Relaxed crystal structures

GeSiS4 (I222), relaxed in r2SCAN+rVV10:
{"group": "I222", "cell": {"a": 9.082, "b": 5.805, "c": 5.704}, "sites": [["Si", "2a", 0, 0, 0], ["Ge", "2c", 0, 0, 0.5], ["S", "8k", 0.1236, 0.2084, 0.2393]]}

SiBS4 (P1), relaxed in r2SCAN+rVV10:
{"group": "P1", "cell": {"a": 10.896, "b": 5.301, "c": 5.115, "alpha": 94.11, "beta": 90.76, "gamma": 75.43}, "sites": [["Si", "1a", 0, 0, 0], ["Si", "1a", 0.2612, 0.8757, 0.9851], ["B", "1a", 0.5124, 0.0036, 0.092], ["B", "1a", 0.7716, 0.1127, 0.106], ["S", "1a", 0.1363, 0.6997, 0.1782], ["S", "1a", 0.1237, 0.1363, 0.7605], ["S", "1a", 0.3604, 0.0769, 0.2548], ["S", "1a", 0.405, 0.5968, 0.7661], ["S", "1a", 0.5563, 0.7723, 0.8136], ["S", "1a", 0.6142, 0.1966, 0.2443], ["S", "1a", 0.8821, 0.2833, 0.2652], ["S", "1a", 0.8411, 0.878, 0.837]]}

TaBS4 (I222), relaxed in r2SCAN+rVV10:
{"group": "I222", "cell": {"a": 9.885, "b": 5.404, "c": 5.254}, "sites": [["B", "2a", 0, 0, 0], ["Ta", "2c", 0, 0, 0.5], ["S", "8k", 0.1188, 0.2163, 0.2056]]}

TaS4I (P2/m), relaxed in r2SCAN+rVV10:
{"group": "P2/m", "cell": {"a": 7.841, "b": 6.191, "c": 6.816, "beta": 98.68}, "sites": [["Ta", "2i", 0, 0.251, 0], ["I", "2l", 0.5, 0.2516, 0.5], ["S", "2m", 0.1698, 0, 0.8172], ["S", "2m", 0.0938, 0, 0.2859], ["S", "2n", 0.0987, 0.5, 0.7501], ["S", "2n", 0.2569, 0.5, 0.0242]]}

TaS4 (P2/m), relaxed in r2SCAN+rVV10:
{"group": "P2/m", "cell": {"a": 5.425, "b": 6.229, "c": 7.12, "beta": 111.77}, "sites": [["Ta", "2i", 0, 0.2662, 0], ["S", "2m", 0.2062, 0, 0.8242], ["S", "2m", 0.2027, 0, 0.2865], ["S", "2n", -0.0986, 0.5, 0.6951], ["S", "2n", 0.3881, 0.5, 0.1789]]}

NbNS4 (P-1), relaxed in r2SCAN+rVV10:
{"group": "P-1", "cell": {"a": 7.211, "b": 7.336, "c": 6.288, "alpha": 59.7, "beta": 75.74, "gamma": 96.17}, "sites": [["Nb", "2i", -0.0003, -0.0015, 0.2698], ["N", "2i", 0.5172, 0.4557, 0.5902], ["S", "2i", 0.256, 0.9457, 0.9595], ["S", "2i", 1.0024, 0.6904, 0.1773], ["S", "2i", 0.2241, 0.853, 0.5239], ["S", "2i", 0.2863, 0.1907, 0.3051]]}

NbNS4 (P-1), relaxed in r2SCAN+rVV10:
{"group": "P-1", "cell": {"a": 9.121, "b": 5.411, "c": 6.273, "alpha": 88.93, "beta": 66.29, "gamma": 88.77}, "sites": [["Nb", "2i", -0.0004, 0, 0.2688], ["N", "2i", 0.5036, 0.5179, 0.5833], ["S", "2i", 0.2261, 0.0519, 0.8673], ["S", "2i", 0.1375, 0.7019, 0.9258], ["S", "2i", 0.2426, 0.9415, 0.3584], ["S", "2i", 0.1476, 0.2953, 0.4079]]}

NbS4 (P2/m), relaxed in r2SCAN+rVV10:
{"group": "P2/m", "cell": {"a": 5.434, "b": 6.264, "c": 7.127, "beta": 111.74}, "sites": [["Nb", "2i", 0, 0.2678, 0], ["S", "2m", 0.2045, 0, 0.8214], ["S", "2m", 0.2007, 0, 0.2849], ["S", "2n", 0.898, 0.5, 0.6944], ["S", "2n", 0.3899, 0.5, 0.1818]]}

VNS4 (P-1), relaxed in r2SCAN+rVV10:
{"group": "P-1", "cell": {"a": 7.029, "b": 7.226, "c": 6.158, "alpha": 59.73, "beta": 75.42, "gamma": 94.4}, "sites": [["V", "2i", -0.0001, -0.0012, 0.2507], ["N", "2i", 0.5202, 0.4573, 0.5906], ["S", "2i", 0.2621, 0.9523, 0.9524], ["S", "2i", 1.0106, 0.7001, 0.1711], ["S", "2i", 0.2104, 0.8565, 0.5252], ["S", "2i", 0.2629, 0.1901, 0.311]]}

NbNS4 (P-1), relaxed in vdW-DF-cx:
{"group": "P-1", "cell": {"a": 7.325, "b": 7.35, "c": 6.241, "alpha": 60.07, "beta": 75.72, "gamma": 96.31}, "sites": [["Nb", "2i", -0.0003, -0.0013, 0.2661], ["N", "2i", 0.5192, 0.4584, 0.5902], ["S", "2i", 0.2523, 0.9391, 0.9625], ["S", "2i", -0.0041, 0.6901, 0.1799], ["S", "2i", 0.2141, 0.8457, 0.5292], ["S", "2i", 0.2823, 0.1845, 0.3085]]}

NbNS4 (P-1), relaxed in r2SCAN+rVV10:
{"group": "P-1", "cell": {"a": 7.199, "b": 7.194, "c": 6.277, "alpha": 60.45, "beta": 76.18, "gamma": 92.59}, "sites": [["Nb", "2i", -0.0001, -0.0016, 0.2327], ["N", "2i", 0.4384, 0.4694, 0.5868], ["S", "2i", 0.2791, 0.9452, 0.9539], ["S", "2i", 0.0448, 0.6892, 0.1596], ["S", "2i", 0.2249, 0.8699, 0.5128], ["S", "2i", 0.2539, 0.2012, 0.3146]]}

TiNS4 (P-1), relaxed in r2SCAN+rVV10:
{"group": "P-1", "cell": {"a": 6.958, "b": 7.224, "c": 6.349, "alpha": 58.91, "beta": 76.71, "gamma": 91.3}, "sites": [["Ti", "2i", 0, -0.0021, 0.2518], ["N", "2i", 0.4573, 0.4632, 0.6004], ["S", "2i", 0.2711, 0.9608, 0.9544], ["S", "2i", 0.042, 0.697, 0.1628], ["S", "2i", 0.2345, 0.868, 0.5201], ["S", "2i", 0.249, 0.2023, 0.3162]]}
